Relaxed structures from a DFT study of these cases:
- ZrCl4 adsorbed on a full inhibitor layer of (dimethylamino)trimethylsilane (bound by SiMe3(NMe2) + H* → SiC3H9* + C2H7N; 2.8 per nm²) on amorphous SiO2 with 4.1 OH per nm²
- the reaction O-H* + ZrCl4 → O-ZrCl3* + HCl at a full inhibitor layer of (dimethylamino)trimethylsilane (bound by SiMe3(NMe2) + H* → SiC3H9* + C2H7N; 2.8 per nm²) on amorphous SiO2 with 4.1 OH per nm²
- the reaction O-[C3H9Si]* + ZrCl4 → O-ZrCl3* + [C3H9Si]Cl at a full inhibitor layer of (dimethylamino)trimethylsilane (bound by SiMe3(NMe2) + H* → SiC3H9* + C2H7N; 2.8 per nm²) on amorphous SiO2 with 4.1 OH per nm²
- ZrCl4 adsorbed on a full inhibitor layer of (dimethylamino)trimethylsilane (bound by SiMe3(NMe2) + H* → SiC3H9* + C2H7N; 2.8 per nm²), less one molecule per cell, on amorphous SiO2 with 4.1 OH per nm²
- the reaction O-H* + ZrCl4 → O-ZrCl3* + HCl at a full inhibitor layer of (dimethylamino)trimethylsilane (bound by SiMe3(NMe2) + H* → SiC3H9* + C2H7N; 2.8 per nm²), less one molecule per cell, on amorphous SiO2 with 4.1 OH per nm²
- the reaction O-[C3H9Si]* + ZrCl4 → O-ZrCl3* + [C3H9Si]Cl at a full inhibitor layer of (dimethylamino)trimethylsilane (bound by SiMe3(NMe2) + H* → SiC3H9* + C2H7N; 2.8 per nm²), less one molecule per cell, on amorphous SiO2 with 4.1 OH per nm²

They can include metastable forms and reference structures, such as a clean host or a free molecule. Learned potentials proposed many of the starting structures, and made any amorphous part.

A slab (C9H36O60Si32), relaxed in r2SCAN+rVV10 with the first 34 atoms held:
137
Lattice="12.0481 0 0 -0.1842 12.0409 0 0 0 27.5" pbc="T T F"
H 6.495 8.504 6
H 1.397 2.37 6.221
H 5.891 4.253 6.189
H 11.44 11.547 6.235
O 0.269 11.591 6.618
O 0.771 2.226 6.933
O 8.161 3.645 7.092
H 10.633 4.226 7.212
Si 6.606 3.958 7.436
Si 6.571 8.685 7.449
Si 0.771 0.764 7.654
O 7.192 10.182 7.743
H 2.94 4.14 7.884
Si 9.444 3.98 8.027
O 5.941 2.668 8.148
O 7.549 7.546 8.092
O 5.076 8.57 8.086
O 2.237 0.405 8.21
O 6.488 5.182 8.481
O 9.145 0.083 8.704
O 11.695 0.874 8.784
O 9.067 5.368 8.81
O 3.884 10.753 8.875
O 9.703 2.679 8.951
Si 7.654 6.183 8.968
Si 7.948 10.878 9
Si 3.326 0.06 9.347
Si 10.2 1.178 9.301
Si 4.285 9.267 9.312
O 8.806 9.659 9.647
O 2.968 8.441 9.835
O 6.863 11.426 10.101
O 5.329 9.28 10.562
O 2.308 11.819 10.685
Si 3.012 4.303 9.329
O 3.031 5.898 9.463
O 4.471 1.162 9.661
Si 5.357 2.516 9.657
O 4.376 3.742 9.99
O 1.798 3.613 10.153
O 7.289 6.452 10.516
Si 2.857 7.023 10.578
O 6.542 2.635 10.764
O 10.34 1.097 10.906
Si 9.219 9.474 11.207
O 1.414 6.784 11.28
O 10.706 10.001 11.477
O 11.741 3.275 11.563
O 4.138 7.042 11.588
O 9.047 3.183 11.738
Si 1.309 3.328 11.675
O 9.01 7.958 11.7
Si 7.121 11.471 11.718
Si 10.455 2.369 11.916
Si 7.672 7.079 11.942
Si 4.972 8.41 11.922
Si 7.608 2.459 11.965
Si 1.997 0.299 12.131
O 7.904 0.876 12.075
O 8.214 10.367 12.086
O 1.974 1.933 12.209
O 0.311 11.836 12.364
O 6.413 7.967 12.529
O 1.718 4.587 12.647
Si 1.188 6.134 12.757
Si 11.39 10.63 12.802
O 5.926 11.203 12.782
O 3.992 9.262 12.881
O 7.985 5.954 13.049
O 2.748 11.631 13.254
O 10.689 1.864 13.421
O 7.098 2.872 13.447
O 11.734 6.132 13.366
O 0.21 9.394 13.383
O 1.952 7.223 13.709
O 10.285 11.29 13.807
Si 3.357 10.297 13.957
Si 1.142 8.498 14.362
Si 5.941 11.316 14.427
Si 10.226 0.726 14.476
H 4.284 3.501 14.58
Si 8.35 6.175 14.622
H 5.241 4.983 14.696
O 9.707 7.059 14.713
O 6.114 0.844 14.798
Si 7.287 1.944 14.782
H 6.637 7.577 14.821
O 8.696 1.145 14.855
Si 11.239 6.576 14.879
O 2.273 9.523 14.887
H 0.633 3.238 15.02
O 4.526 10.748 14.956
O 7.127 10.517 15.152
H 1.894 2.025 15.298
C 4.637 4.275 15.267
O 8.723 4.812 15.399
O 7.111 6.926 15.351
O 0.125 7.807 15.414
H 3.757 4.811 15.633
H 8.043 4.179 15.712
O 11.11 0.754 15.803
C 1.163 2.673 15.789
O 11.39 5.372 15.94
H 10.585 4.84 16.018
O 7.038 2.912 16.06
H 9.31 8.658 16.328
H 1.708 3.4 16.396
H 9.969 10.289 16.443
Si 5.593 3.548 16.688
H 4.4 1.373 16.835
Si -0.014 1.674 16.826
Si 7.522 10.308 16.776
C 9.23 9.602 16.862
H 10.055 3.122 17.204
H 6.245 8.202 17.157
H 8.465 0.58 17.35
H 1.393 11.893 17.326
H 5.235 9.631 17.422
C 4.615 2.2 17.515
H 6.694 5.631 17.453
H 6.718 0.416 17.565
C 6.235 9.214 17.56
C 7.49 11.943 17.674
H 3.657 2.61 17.847
C 10.861 2.726 17.827
C 0.907 0.483 17.915
C 6.133 4.822 17.923
H 9.5 9.425 17.907
H 11.366 3.573 18.296
H 5.124 1.803 18.395
H 5.263 5.267 18.411
H 0.032 11.869 18.451
H 10.389 2.132 18.613
H 6.419 9.145 18.636
H 1.513 1.008 18.657
H 6.756 4.37 18.698
H 7.634 11.749 18.741

A slab (C9H36O60Si32), relaxed in r2SCAN+rVV10 with the first 34 atoms held:
137
Lattice="12.0481 0 0 -0.1842 12.0409 0 0 0 27.5" pbc="T T F"
H 6.495 8.504 6
H 1.397 2.37 6.221
H 5.891 4.253 6.189
H 11.44 11.547 6.235
O 0.269 11.591 6.618
O 0.771 2.226 6.933
O 8.161 3.645 7.092
H 10.633 4.226 7.212
Si 6.606 3.958 7.436
Si 6.571 8.685 7.449
Si 0.771 0.764 7.654
O 7.192 10.182 7.743
H 2.94 4.14 7.884
Si 9.444 3.98 8.027
O 5.941 2.668 8.148
O 7.549 7.546 8.092
O 5.076 8.57 8.086
O 2.237 0.405 8.21
O 6.488 5.182 8.481
O 9.145 0.083 8.704
O 11.695 0.874 8.784
O 9.067 5.368 8.81
O 3.884 10.753 8.875
O 9.703 2.679 8.951
Si 7.654 6.183 8.968
Si 7.948 10.878 9
Si 3.326 0.06 9.347
Si 10.2 1.178 9.301
Si 4.285 9.267 9.312
O 8.806 9.659 9.647
O 2.968 8.441 9.835
O 6.863 11.426 10.101
O 5.329 9.28 10.562
O 2.308 11.819 10.685
Si 3.013 4.303 9.329
O 3.031 5.898 9.463
O 4.471 1.162 9.661
Si 5.357 2.516 9.657
O 4.376 3.742 9.99
O 1.798 3.613 10.153
O 7.289 6.451 10.516
Si 2.857 7.023 10.578
O 6.542 2.635 10.764
O 10.34 1.097 10.906
Si 9.219 9.474 11.206
O 1.414 6.784 11.279
O 10.706 10.001 11.477
O 11.741 3.275 11.563
O 4.138 7.042 11.588
O 9.047 3.183 11.738
Si 1.309 3.329 11.674
O 9.011 7.958 11.7
Si 7.121 11.471 11.718
Si 10.455 2.369 11.916
Si 7.672 7.079 11.942
Si 4.972 8.41 11.922
Si 7.608 2.459 11.965
Si 1.997 0.299 12.131
O 7.904 0.875 12.075
O 8.214 10.366 12.086
O 1.974 1.933 12.209
O 0.311 11.836 12.364
O 6.413 7.966 12.529
O 1.718 4.587 12.647
Si 1.188 6.134 12.757
Si 11.39 10.631 12.802
O 5.926 11.203 12.782
O 3.993 9.262 12.881
O 7.986 5.954 13.048
O 2.748 11.632 13.254
O 10.689 1.864 13.421
O 7.098 2.872 13.448
O 11.735 6.132 13.366
O 0.209 9.394 13.383
O 1.952 7.224 13.708
O 10.284 11.29 13.806
Si 3.357 10.297 13.957
Si 1.142 8.499 14.362
Si 5.941 11.316 14.427
Si 10.226 0.726 14.476
H 4.286 3.502 14.579
Si 8.35 6.175 14.622
H 5.24 4.986 14.699
O 9.708 7.059 14.713
O 6.114 0.844 14.798
Si 7.287 1.944 14.782
H 6.636 7.575 14.82
O 8.696 1.146 14.855
Si 11.24 6.576 14.879
O 2.273 9.523 14.887
H 0.635 3.24 15.024
O 4.526 10.748 14.956
O 7.127 10.517 15.151
H 1.895 2.025 15.303
C 4.637 4.275 15.268
O 8.723 4.811 15.399
O 7.111 6.926 15.35
O 0.125 7.807 15.414
H 3.756 4.808 15.634
H 8.043 4.179 15.712
O 11.111 0.753 15.802
C 1.163 2.673 15.793
O 11.391 5.372 15.941
H 10.585 4.84 16.019
O 7.038 2.912 16.06
H 9.318 8.67 16.314
H 1.708 3.398 16.402
H 9.971 10.301 16.453
Si 5.593 3.547 16.688
H 4.4 1.373 16.834
Si -0.016 1.674 16.827
Si 7.523 10.308 16.776
C 9.233 9.607 16.861
H 10.052 3.122 17.198
H 6.257 8.196 17.161
H 8.458 0.582 17.349
H 1.39 11.893 17.333
H 5.237 9.621 17.414
C 4.615 2.199 17.515
H 6.698 5.628 17.455
H 6.712 0.411 17.568
C 6.239 9.21 17.559
C 7.486 11.943 17.675
H 3.657 2.61 17.847
C 10.856 2.726 17.824
C 0.902 0.483 17.92
C 6.133 4.821 17.923
H 9.5 9.416 17.904
H 11.359 3.572 18.296
H 5.124 1.802 18.395
H 5.263 5.269 18.409
H 0.025 11.869 18.454
H 10.381 2.132 18.609
H 6.418 9.149 18.636
H 1.506 1.009 18.664
H 6.753 4.368 18.701
H 7.633 11.749 18.742

A slab (C9Cl4H36O60Si32Zr), relaxed in r2SCAN+rVV10 with the first 34 atoms held:
142
Lattice="12.0481 0 0 -0.1842 12.0409 0 0 0 27.5" pbc="T T F"
H 6.495 8.504 6
H 1.397 2.37 6.221
H 5.891 4.253 6.189
H 11.44 11.547 6.235
O 0.269 11.591 6.618
O 0.771 2.226 6.933
O 8.161 3.645 7.092
H 10.633 4.226 7.212
Si 6.606 3.958 7.436
Si 6.571 8.685 7.449
Si 0.771 0.764 7.654
O 7.192 10.182 7.743
H 2.94 4.14 7.884
Si 9.444 3.98 8.027
O 5.941 2.668 8.148
O 7.549 7.546 8.092
O 5.076 8.57 8.086
O 2.237 0.405 8.21
O 6.488 5.182 8.481
O 9.145 0.083 8.704
O 11.695 0.874 8.784
O 9.067 5.368 8.81
O 3.884 10.753 8.875
O 9.703 2.679 8.951
Si 7.654 6.183 8.968
Si 7.948 10.878 9
Si 3.326 0.06 9.347
Si 10.2 1.178 9.301
Si 4.285 9.267 9.312
O 8.806 9.659 9.647
O 2.968 8.441 9.835
O 6.863 11.426 10.101
O 5.329 9.28 10.562
O 2.308 11.819 10.685
Si 3.02 4.306 9.329
O 3.044 5.901 9.465
O 4.472 1.161 9.66
Si 5.361 2.513 9.659
O 4.38 3.741 9.99
O 1.802 3.626 10.156
O 7.301 6.434 10.525
Si 2.86 7.025 10.579
O 6.542 2.627 10.771
O 10.348 1.097 10.905
Si 9.216 9.468 11.205
O 1.413 6.782 11.275
O 10.703 10 11.463
O 11.742 3.287 11.556
O 4.131 7.05 11.6
O 9.053 3.185 11.719
Si 1.309 3.336 11.674
O 9.014 7.951 11.705
Si 7.124 11.469 11.72
Si 10.461 2.374 11.91
Si 4.971 8.418 11.927
Si 7.62 2.455 11.964
Si 7.671 7.074 11.95
Si 1.997 0.307 12.127
O 7.916 0.871 12.074
O 8.207 10.354 12.085
O 1.969 1.94 12.205
O 0.314 11.836 12.36
O 6.417 7.977 12.515
O 1.716 4.592 12.654
Si 1.189 6.137 12.752
Si 11.378 10.64 12.788
O 5.929 11.209 12.785
O 3.997 9.275 12.888
O 7.977 5.974 13.094
O 2.757 11.653 13.245
O 10.693 1.875 13.415
O 11.725 6.115 13.359
O 0.186 9.395 13.377
O 7.139 2.877 13.451
O 1.917 7.247 13.704
O 10.263 11.298 13.775
Si 3.365 10.325 13.954
H 4.403 3.204 14.413
Si 1.147 8.54 14.356
Si 5.948 11.322 14.432
Si 10.247 0.729 14.472
H 5.109 4.822 14.526
Si 8.297 6.294 14.661
O 9.723 7.068 14.731
O 6.152 0.847 14.799
Si 7.316 1.957 14.794
Si 11.244 6.581 14.848
H 6.791 7.948 14.808
O 8.727 1.164 14.884
O 2.267 9.562 14.876
O 4.521 10.782 14.959
C 4.577 4.049 15.086
O 7.103 10.478 15.155
H 0.665 3.298 15.254
O 7.119 7.189 15.303
H 3.602 4.453 15.366
O 0.104 7.866 15.423
H 1.873 2.045 15.585
O 8.56 5.008 15.607
O 11.182 0.71 15.758
H 7.922 4.274 15.777
C 1.119 2.693 16.042
O 11.57 5.542 16.031
O 7.03 2.942 16.05
H 9.386 8.824 16.295
Si 5.516 3.522 16.603
H 9.924 10.484 16.565
H 1.637 3.371 16.724
Si 7.473 10.305 16.802
H 4.4 1.316 16.907
Si 11.882 1.67 16.922
H 10.042 3.304 16.898
Cl 2.709 6.603 16.886
C 9.221 9.716 16.898
H 9.206 5.582 17.157
H 6.346 5.781 17.216
H 8.187 0.658 17.294
H 6.356 8.125 17.304
H 5.213 9.472 17.35
C 4.605 2.193 17.525
H 6.485 0.299 17.613
Zr 0.451 6.443 17.561
C 6.234 9.166 17.594
C 10.5 2.669 17.66
C 5.944 4.916 17.745
H 1.185 11.933 17.685
C 7.315 11.944 17.671
H 3.644 2.602 17.851
H 9.474 9.469 17.931
H 9.729 2.004 18.057
C 0.616 0.527 18.157
Cl 9.612 6.239 18.236
H 5.05 5.248 18.277
H 5.143 1.876 18.42
H 10.836 3.311 18.475
H 6.675 4.593 18.491
Cl 0.142 8.529 18.622
H 11.737 11.912 18.617
H 6.341 9.229 18.681
H 7.541 11.789 18.73
H 1.105 1.09 18.956
Cl 0.801 4.902 19.304

A slab (C9Cl3H35O60Si32Zr), relaxed in r2SCAN+rVV10 with the first 34 atoms held:
140
Lattice="12.0481 0 0 -0.1842 12.0409 0 0 0 27.5" pbc="T T F"
H 6.495 8.504 6
H 1.397 2.37 6.221
H 5.891 4.253 6.189
H 11.44 11.547 6.235
O 0.269 11.591 6.618
O 0.771 2.226 6.933
O 8.161 3.645 7.092
H 10.633 4.226 7.212
Si 6.606 3.958 7.436
Si 6.571 8.685 7.449
Si 0.771 0.764 7.654
O 7.192 10.182 7.743
H 2.94 4.14 7.884
Si 9.444 3.98 8.027
O 5.941 2.668 8.148
O 7.549 7.546 8.092
O 5.076 8.57 8.086
O 2.237 0.405 8.21
O 6.488 5.182 8.481
O 9.145 0.083 8.704
O 11.695 0.874 8.784
O 9.067 5.368 8.81
O 3.884 10.753 8.875
O 9.703 2.679 8.951
Si 7.654 6.183 8.968
Si 7.948 10.878 9
Si 3.326 0.06 9.347
Si 10.2 1.178 9.301
Si 4.285 9.267 9.312
O 8.806 9.659 9.647
O 2.968 8.441 9.835
O 6.863 11.426 10.101
O 5.329 9.28 10.562
O 2.308 11.819 10.685
Si 3.01 4.3 9.33
O 3.021 5.896 9.469
O 4.47 1.162 9.661
Si 5.358 2.516 9.658
O 4.373 3.741 9.991
O 1.792 3.612 10.151
O 7.31 6.453 10.522
Si 2.855 7.025 10.58
O 6.544 2.636 10.762
O 10.354 1.104 10.907
Si 9.227 9.483 11.203
O 1.41 6.785 11.29
O 10.712 10.025 11.458
O 11.738 3.294 11.58
O 4.136 7.041 11.591
O 9.046 3.182 11.746
Si 1.307 3.33 11.674
O 9.032 7.968 11.706
Si 7.123 11.472 11.718
Si 10.456 2.373 11.925
Si 4.982 8.405 11.922
Si 7.604 2.46 11.97
Si 7.696 7.082 11.95
Si 2.016 0.301 12.135
O 7.906 0.876 12.07
O 8.217 10.367 12.083
O 1.96 1.932 12.206
O 0.356 11.789 12.422
O 6.422 7.955 12.527
O 1.743 4.585 12.645
Si 1.211 6.126 12.765
Si 11.372 10.623 12.81
O 5.931 11.195 12.78
O 3.997 9.259 12.876
O 8.046 5.973 13.059
O 2.825 11.679 13.232
O 10.7 1.853 13.422
O 7.08 2.872 13.444
O 11.774 6.072 13.436
O 0.113 9.331 13.406
O 1.944 7.248 13.703
O 10.259 11.289 13.791
Si 3.388 10.327 13.934
Si 1.154 8.533 14.346
Si 5.957 11.312 14.426
Si 10.21 0.722 14.476
H 4.337 3.323 14.506
Si 8.387 6.113 14.648
H 5.145 4.891 14.658
O 6.11 0.838 14.788
O 8.684 1.156 14.843
Si 7.273 1.951 14.786
O 9.77 6.971 14.812
H 6.671 7.52 14.84
O 2.241 9.605 14.828
Si 11.298 6.531 14.93
O 4.547 10.73 14.959
H 0.661 3.186 15.081
O 7.146 10.515 15.141
C 4.58 4.13 15.203
H 1.797 1.852 15.337
O 8.744 4.726 15.357
O 7.164 6.889 15.375
H 3.64 4.585 15.522
O 0.189 7.825 15.475
H 8.064 4.139 15.745
O 11.085 0.708 15.805
C 1.144 2.57 15.843
O 7.006 2.894 16.074
O 11.711 5.524 16.128
H 1.779 3.217 16.45
H 9.273 8.611 16.364
H 9.954 10.239 16.468
Si 5.532 3.495 16.673
Cl 3.029 7.123 16.831
Si 7.504 10.29 16.775
H 4.373 1.3 16.863
Si 11.924 1.669 16.871
C 9.2 9.565 16.882
H 10.225 3.463 16.989
H 6.089 8.249 17.038
H 8.483 0.538 17.351
H 6.495 5.662 17.395
Zr 0.858 6.42 17.43
H 6.73 0.418 17.545
C 4.59 2.139 17.527
C 6.19 9.214 17.533
H 5.218 9.712 17.513
H 1.18 11.863 17.562
C 10.676 2.768 17.7
C 7.488 11.924 17.67
H 3.636 2.546 17.875
C 6.002 4.819 17.88
H 9.453 9.397 17.932
C 0.691 0.514 18.076
H 9.88 2.156 18.132
H 5.12 1.763 18.405
H 5.109 5.201 18.383
H 11.118 3.351 18.509
H 6.672 4.417 18.645
H 6.44 9.019 18.58
H 11.812 11.96 18.614
H 7.613 11.733 18.74
H 1.278 1.064 18.815
Cl 11.831 7.961 18.816
Cl 1.475 4.703 18.918

A slab (C9H36O60Si32), relaxed in r2SCAN+rVV10 with the first 34 atoms held:
137
Lattice="12.0481 0 0 -0.1842 12.0409 0 0 0 27.5" pbc="T T F"
H 6.495 8.504 6
H 1.397 2.37 6.221
H 5.891 4.253 6.189
H 11.44 11.547 6.235
O 0.269 11.591 6.618
O 0.771 2.226 6.933
O 8.161 3.645 7.092
H 10.633 4.226 7.212
Si 6.606 3.958 7.436
Si 6.571 8.685 7.449
Si 0.771 0.764 7.654
O 7.192 10.182 7.743
H 2.94 4.14 7.884
Si 9.444 3.98 8.027
O 5.941 2.668 8.148
O 7.549 7.546 8.092
O 5.076 8.57 8.086
O 2.237 0.405 8.21
O 6.488 5.182 8.481
O 9.145 0.083 8.704
O 11.695 0.874 8.784
O 9.067 5.368 8.81
O 3.884 10.753 8.875
O 9.703 2.679 8.951
Si 7.654 6.183 8.968
Si 7.948 10.878 9
Si 3.326 0.06 9.347
Si 10.2 1.178 9.301
Si 4.285 9.267 9.312
O 8.806 9.659 9.647
O 2.968 8.441 9.835
O 6.863 11.426 10.101
O 5.329 9.28 10.562
O 2.308 11.819 10.685
Si 3.014 4.302 9.327
O 3.041 5.898 9.452
O 4.471 1.161 9.661
Si 5.356 2.515 9.656
O 4.374 3.74 9.992
O 1.797 3.615 10.149
O 7.289 6.452 10.515
Si 2.86 7.019 10.568
O 6.543 2.637 10.758
O 10.337 1.099 10.907
Si 9.211 9.479 11.212
O 1.414 6.774 11.259
O 10.692 10.013 11.502
O 11.739 3.275 11.556
O 4.138 7.038 11.584
O 9.042 3.187 11.745
Si 1.307 3.325 11.669
O 9.007 7.961 11.704
Si 7.114 11.476 11.719
Si 10.452 2.374 11.916
Si 7.671 7.077 11.943
Si 4.971 8.405 11.919
Si 7.602 2.463 11.964
Si 1.994 0.294 12.13
O 7.9 0.88 12.072
O 8.201 10.367 12.091
O 1.971 1.929 12.202
O 0.309 11.832 12.373
O 6.41 7.961 12.531
O 1.718 4.582 12.642
Si 1.185 6.129 12.736
Si 11.378 10.64 12.827
O 5.915 11.217 12.781
O 3.992 9.257 12.879
O 7.986 5.95 13.045
O 11.727 6.133 13.333
O 2.74 11.622 13.256
O 10.689 1.878 13.424
O 7.07 2.877 13.439
O 0.182 9.396 13.418
O 1.945 7.224 13.684
O 10.297 11.317 13.847
Si 3.352 10.287 13.956
Si 1.133 8.482 14.363
Si 5.927 11.326 14.427
Si 10.208 0.762 14.493
Si 8.35 6.161 14.62
H 4.24 3.527 14.671
O 9.713 7.036 14.716
O 6.083 0.853 14.804
O 8.663 1.152 14.829
Si 7.258 1.953 14.775
H 5.2 5.009 14.784
H 6.627 7.547 14.806
H 1.891 1.804 14.943
Si 11.243 6.539 14.859
O 2.27 9.504 14.883
O 4.519 10.741 14.956
O 7.122 10.536 15.145
H 0.803 3.187 15.172
O 7.114 6.917 15.349
C 4.608 4.293 15.359
O 8.721 4.793 15.39
O 0.134 7.759 15.415
C 1.369 2.408 15.689
H 8.043 4.162 15.713
H 3.736 4.825 15.75
O 11.023 0.859 15.857
H 10.564 4.78 15.927
O 11.387 5.292 15.875
O 7.026 2.919 16.057
H 2.13 2.909 16.291
H 9.292 8.636 16.309
H 9.975 10.259 16.392
H 1.339 11.294 16.564
Si 5.61 3.556 16.742
Si 0.261 1.375 16.765
C 9.234 9.588 16.832
Si 7.536 10.32 16.764
H 4.397 1.394 16.931
H 6.196 8.25 17.113
H 8.546 0.563 17.351
C 0.957 11.902 17.388
H 6.79 0.457 17.536
H 6.73 5.641 17.471
H 5.254 9.703 17.483
C 4.675 2.203 17.61
C 6.243 9.243 17.56
C 7.543 11.955 17.663
H 11.117 3.273 17.823
H 9.516 9.421 17.876
H 1.993 0.133 18.017
H 3.755 2.618 18.031
C 6.198 4.825 17.96
H 0.29 11.272 17.982
C 11.611 2.365 18.177
H 5.248 1.782 18.438
H 5.349 5.259 18.493
H 6.471 9.119 18.622
H 10.881 1.778 18.74
H 6.861 4.372 18.701
H 7.66 11.757 18.732
H 0.351 2.672 18.869

A slab (C9Cl4H36O60Si32Zr), relaxed in r2SCAN+rVV10 with the first 34 atoms held:
142
Lattice="12.0481 0 0 -0.1842 12.0409 0 0 0 27.5" pbc="T T F"
H 6.495 8.504 6
H 1.397 2.37 6.221
H 5.891 4.253 6.189
H 11.44 11.547 6.235
O 0.269 11.591 6.618
O 0.771 2.226 6.933
O 8.161 3.645 7.092
H 10.633 4.226 7.212
Si 6.606 3.958 7.436
Si 6.571 8.685 7.449
Si 0.771 0.764 7.654
O 7.192 10.182 7.743
H 2.94 4.14 7.884
Si 9.444 3.98 8.027
O 5.941 2.668 8.148
O 7.549 7.546 8.092
O 5.076 8.57 8.086
O 2.237 0.405 8.21
O 6.488 5.182 8.481
O 9.145 0.083 8.704
O 11.695 0.874 8.784
O 9.067 5.368 8.81
O 3.884 10.753 8.875
O 9.703 2.679 8.951
Si 7.654 6.183 8.968
Si 7.948 10.878 9
Si 3.326 0.06 9.347
Si 10.2 1.178 9.301
Si 4.285 9.267 9.312
O 8.806 9.659 9.647
O 2.968 8.441 9.835
O 6.863 11.426 10.101
O 5.329 9.28 10.562
O 2.308 11.819 10.685
Si 2.999 4.288 9.327
O 3.026 5.885 9.447
O 4.48 1.159 9.666
Si 5.363 2.519 9.672
O 4.362 3.735 9.992
O 1.779 3.588 10.14
O 7.305 6.439 10.518
Si 2.864 7.013 10.559
O 6.515 2.671 10.827
O 10.299 1.062 10.91
O 1.412 6.779 11.239
Si 9.24 9.495 11.202
O 10.73 9.997 11.48
O 11.722 3.193 11.576
O 4.151 7.02 11.563
Si 1.287 3.284 11.658
O 9.028 7.978 11.692
Si 7.104 11.455 11.728
O 9.041 3.146 11.808
Si 7.675 7.12 11.918
Si 4.968 8.397 11.908
Si 10.437 2.299 11.962
Si 7.583 2.46 12.036
Si 2.005 0.271 12.135
O 7.825 0.874 12.107
O 8.252 10.401 12.088
O 1.982 1.908 12.205
O 0.322 11.805 12.378
O 6.429 8.013 12.471
O 1.664 4.559 12.615
Si 1.149 6.108 12.694
Si 11.426 10.58 12.821
O 5.935 11.134 12.809
O 3.976 9.219 12.869
O 7.985 6.05 13.079
O 11.671 6.173 13.241
O 2.745 11.569 13.239
O 0.231 9.321 13.373
O 10.681 1.768 13.46
O 7.156 2.863 13.571
O 1.945 7.131 13.686
O 10.369 11.207 13.89
Si 3.34 10.236 13.955
Si 1.143 8.402 14.354
Si 10.23 0.642 14.544
H 3.221 3.483 14.482
H 3.932 5.1 14.482
Si 5.91 11.27 14.454
H 1.349 1.1 14.567
Si 8.206 6.466 14.64
H 4.963 3.673 14.667
H 7.605 4.369 14.738
O 6.091 0.8 14.819
O 8.665 0.952 14.821
Si 11.245 6.446 14.81
Si 7.315 1.844 14.883
C 3.997 4.106 14.931
O 9.718 6.948 14.868
H 7.173 8.468 14.936
O 2.28 9.42 14.875
O 4.486 10.711 14.964
O 7.145 7.53 15.179
O 7.054 10.434 15.225
O 7.932 5.022 15.386
O 0.122 7.678 15.386
C 1.613 1.344 15.595
O 11.509 5.062 15.573
H 2.658 1.076 15.749
H 1.504 2.429 15.684
O 10.985 0.756 15.946
O 7.18 2.743 16.195
H 0.065 10.154 16.192
H 10.981 4.74 16.319
H 9.262 8.72 16.506
H 9.789 10.404 16.578
Si 0.382 0.538 16.736
Si 3.791 4.215 16.767
H 2.31 6.184 16.876
Si 7.378 10.313 16.899
H 1.394 4.689 16.983
C 9.107 9.671 17.012
C 0.443 10.758 17.015
H 6.003 8.261 17.175
H 1.495 10.512 17.167
H 4.773 2.001 17.267
C 2.312 5.182 17.309
H 8.317 0.588 17.45
Cl 5.418 5.482 17.375
Zr 7.791 4.123 17.504
H 6.557 0.46 17.62
Cl 10.012 3.272 17.594
H 5.09 9.722 17.582
H 3.067 2.09 17.736
C 4.009 2.638 17.714
C 6.067 9.236 17.652
C 7.317 11.968 17.745
H -0.106 10.447 17.907
Cl 8.554 6.346 18.06
H 9.388 9.535 18.059
C 0.4 1.338 18.414
H 0.495 2.423 18.392
H 2.284 5.278 18.396
H 4.299 2.849 18.744
H 6.286 9.077 18.712
H 7.429 11.779 18.818
H 1.253 0.934 18.969
H 11.548 1.093 18.982
Cl 7.03 3.24 19.556
